Relaxed point defects in SrCaZn2As3 (C2/m)

Each is one defect in a periodic cell, named by the atoms that it adds and removes. Nearby atoms may have rearranged, and its site needn't be the most stable one. Unless it was free, the lattice is the bulk crystal's, which may come from another functional.

One interstitial Cu atom (As24Ca8CuSr8Zn16, charge +1), relaxed in r2SCAN:
57
Lattice="7.9431 -6.3774 0.0248 0.8123 -6.3774 9.4432 -7.9431 -10.6289 -0.0248" pbc="T T T"
As -2.187 -4.275 0.333
As -2.131 -12.77 0.366
As -2.101 -8.502 0.411
As 5.855 -6.434 0.42
Zn 0.169 -4.246 1.169
Zn 0.396 -16.972 1.403
Zn 0.359 -12.724 1.416
Zn 0.383 -8.507 1.41
Ca -4.84 -12.683 1.527
Ca 3.046 -10.618 1.601
Ca -4.873 -8.481 1.562
Ca 3.108 -6.416 1.551
Zn -1.947 -14.9 1.667
Zn -1.976 -10.634 1.751
Zn 5.957 -8.552 1.784
Zn -1.986 -6.355 1.754
As 0.294 -14.863 2.784
As 0.321 -10.609 2.793
As 0.336 -6.334 2.8
As 0.333 -2.138 2.798
Cu 1.623 -4.238 3.106
As -3.936 -14.854 3.501
As 4.048 -12.728 3.535
As -3.894 -10.595 3.517
As 4.056 -8.486 3.549
Sr -1.535 -12.741 4.236
Sr -1.526 -8.49 4.239
Sr -1.517 -17.008 4.252
Sr 6.394 -10.63 4.303
Sr 2.312 -14.883 5.233
Sr 2.323 -10.638 5.241
Sr -5.601 -12.692 5.283
Sr 2.347 -6.435 5.304
As -3.291 -14.907 5.944
As 4.679 -12.774 5.97
As -3.24 -10.641 5.951
As 4.712 -8.528 5.985
As 0.479 -21.272 6.695
As 0.472 -17.004 6.719
As 0.468 -12.782 6.687
As 0.478 -8.519 6.698
Zn -5.186 -14.853 7.73
Zn 2.766 -12.74 7.736
Zn 2.784 -8.513 7.742
Zn 2.781 -16.974 7.754
Ca -2.254 -17.007 7.905
Ca 5.669 -14.871 7.895
Ca -2.282 -12.795 7.884
Ca 5.68 -10.65 7.92
Zn 0.385 -10.654 7.972
Zn 0.445 -19.139 8.07
Zn 0.447 -14.882 8.079
Zn 0.448 -6.393 8.057
As 2.938 -19.1 9.115
As -4.991 -16.978 9.072
As 2.952 -14.854 9.112
As 2.943 -10.612 9.108

One interstitial Cu atom (As24Ca8CuSr8Zn16, charge +3), relaxed in r2SCAN:
57
Lattice="7.9431 -6.3774 0.0248 0.8123 -6.3774 9.4432 -7.9431 -10.6289 -0.0248" pbc="T T T"
As -2.154 -12.762 0.383
As -2.119 -8.523 0.399
As 5.777 -6.373 0.395
As -2.135 -4.276 0.368
Zn 0.34 -17.017 1.3
Zn 0.417 -12.755 1.317
Zn 0.347 -4.268 1.347
Zn 0.414 -8.459 1.365
Ca -4.95 -12.731 1.461
Ca 3.094 -10.637 1.52
Ca -4.869 -8.512 1.452
Ca 3.029 -6.36 1.496
Zn -1.909 -14.859 1.704
Zn -1.889 -10.66 1.722
Zn 5.895 -8.502 1.747
Zn -1.973 -6.395 1.748
As 0.415 -14.933 2.679
As 0.425 -10.587 2.689
As 0.342 -6.361 2.732
As 0.259 -2.121 2.651
As -3.845 -14.798 3.465
As 4.055 -12.817 3.54
As -3.824 -10.701 3.479
As 4.019 -8.449 3.532
Sr -1.493 -16.975 4.17
Sr -0.922 -12.752 4.181
Sr 6.425 -10.639 4.207
Sr -1.414 -8.521 4.202
Cu -3.568 -12.754 4.696
Sr -6.216 -12.756 5.211
Sr 2.327 -10.616 5.24
Sr 2.222 -6.362 5.22
Sr 2.302 -14.914 5.25
As -3.309 -14.806 5.914
As 4.729 -12.809 5.913
As -3.293 -10.712 5.93
As 4.696 -8.442 5.905
As 0.38 -21.304 6.731
As 0.39 -16.954 6.739
As 0.464 -8.519 6.69
As 0.552 -12.758 6.774
Zn 2.712 -17.026 7.717
Zn -5.247 -14.85 7.664
Zn 2.859 -12.757 7.703
Zn 2.779 -8.484 7.673
Ca -2.267 -16.996 7.94
Ca 5.723 -14.898 7.949
Ca -2.186 -12.776 7.935
Ca 5.655 -10.623 7.925
Zn 0.389 -19.135 8.099
Zn 0.469 -14.871 8.122
Zn 0.461 -10.61 8.081
Zn 0.396 -6.422 8.06
As 2.96 -19.126 9.033
As -5.016 -16.984 8.995
As 2.974 -14.886 9.054
As 2.941 -10.604 9.055

One interstitial Cu atom (As24Ca8CuSr8Zn16, charge -1), loosely relaxed in r2SCAN:
57
Lattice="7.9431 -6.3774 0.0248 0.8123 -6.3774 9.4432 -7.9431 -10.6289 -0.0248" pbc="T T T"
As -2.114 -12.725 0.33
As -2.19 -4.239 0.33
As 5.861 -6.443 0.352
As -2.047 -8.49 0.516
Zn 0.166 -4.198 1.113
Zn 0.359 -16.995 1.428
Zn 0.394 -8.524 1.443
Ca -4.828 -12.75 1.488
Zn 0.333 -12.722 1.453
Ca 3.124 -6.384 1.486
Zn -2.079 -14.891 1.606
Ca 3.032 -10.607 1.617
Ca -4.891 -8.501 1.572
Zn -1.962 -10.66 1.8
Zn 5.97 -8.521 1.793
Zn -1.963 -6.319 1.771
As 0.246 -14.873 2.767
As 0.359 -6.327 2.798
As 0.333 -2.128 2.833
As 0.324 -10.634 2.863
Cu 1.628 -4.249 2.989
As -3.95 -14.898 3.23
As 4.052 -12.753 3.521
As -3.91 -10.632 3.522
As 4.058 -8.517 3.533
Sr -1.529 -8.493 4.212
Sr -1.607 -16.912 4.282
Sr -1.634 -12.847 4.281
Sr 6.446 -10.619 4.306
Sr 2.276 -14.896 5.219
Sr -5.506 -12.811 5.282
Sr 2.339 -10.634 5.264
Sr 2.457 -6.3 5.286
As 4.677 -12.751 5.969
As -3.244 -10.603 5.963
As 4.72 -8.495 5.98
As -3.206 -14.861 6.28
As 0.474 -8.492 6.623
As 0.519 -21.268 6.727
As 0.476 -17.017 6.685
As 0.434 -12.807 6.677
Zn 2.739 -12.784 7.705
Zn 2.772 -8.491 7.697
Zn 2.759 -16.987 7.754
Zn -5.068 -14.864 7.835
Ca 5.68 -14.868 7.88
Zn 0.375 -10.638 7.918
Ca 5.696 -10.632 7.908
Ca -2.263 -16.951 7.969
Ca -2.292 -12.818 7.977
Zn 0.48 -6.408 8.035
Zn 0.458 -19.125 8.052
Zn 0.407 -14.91 8.07
As 2.898 -10.625 8.985
As -5.015 -17.033 9.129
As 2.95 -14.879 9.107
As 2.92 -19.077 9.186

One interstitial Cu atom (As24Ca8CuSr8Zn16, charge +2, atomic moments summing to 0.6 μB), loosely relaxed in r2SCAN:
57
Lattice="7.9431 -6.3774 0.0248 0.8123 -6.3774 9.4432 -7.9431 -10.6289 -0.0248" pbc="T T T"
As -2.138 -4.276 0.349
As -2.15 -12.756 0.363
As -2.12 -8.522 0.382
As 5.773 -6.365 0.379
Zn 0.332 -17.006 1.307
Zn 0.405 -12.754 1.328
Zn 0.409 -8.459 1.367
Zn 0.34 -4.271 1.354
Ca -4.929 -12.745 1.493
Ca 3.104 -10.643 1.528
Ca -4.863 -8.519 1.474
Ca 3.038 -6.362 1.511
Zn -1.935 -14.847 1.7
Zn -1.908 -10.665 1.713
Zn 5.881 -8.499 1.719
Zn -1.976 -6.395 1.726
As 0.24 -2.113 2.648
As 0.391 -14.923 2.697
As 0.406 -10.584 2.698
As 0.334 -6.362 2.742
As -3.866 -14.817 3.444
As 4.058 -12.805 3.53
As -3.831 -10.705 3.47
As 4.024 -8.46 3.518
Sr -1.525 -16.962 4.165
Sr -0.938 -12.768 4.193
Sr 6.398 -10.64 4.196
Sr -1.449 -8.514 4.198
Cu -3.568 -12.754 4.696
Sr -6.198 -12.742 5.202
Sr 2.352 -10.616 5.249
Sr 2.257 -6.366 5.223
Sr 2.332 -14.925 5.255
As -3.304 -14.804 5.923
As 4.725 -12.796 5.927
As 4.692 -8.452 5.915
As -3.271 -10.692 5.95
As 0.402 -21.304 6.724
As 0.418 -16.968 6.726
As 0.473 -8.519 6.678
As 0.563 -12.765 6.775
Zn 2.746 -17.042 7.724
Zn -5.225 -14.846 7.681
Zn 2.864 -12.754 7.723
Zn 2.783 -8.487 7.696
Ca -2.272 -16.991 7.92
Ca 5.711 -14.894 7.932
Ca -2.209 -12.764 7.903
Ca 5.646 -10.614 7.917
Zn 0.408 -19.136 8.098
Zn 0.476 -14.883 8.111
Zn 0.463 -10.606 8.073
Zn 0.401 -6.424 8.052
As -5.015 -16.988 9.012
As 2.96 -19.133 9.059
As 2.978 -14.89 9.063
As 2.941 -10.604 9.074
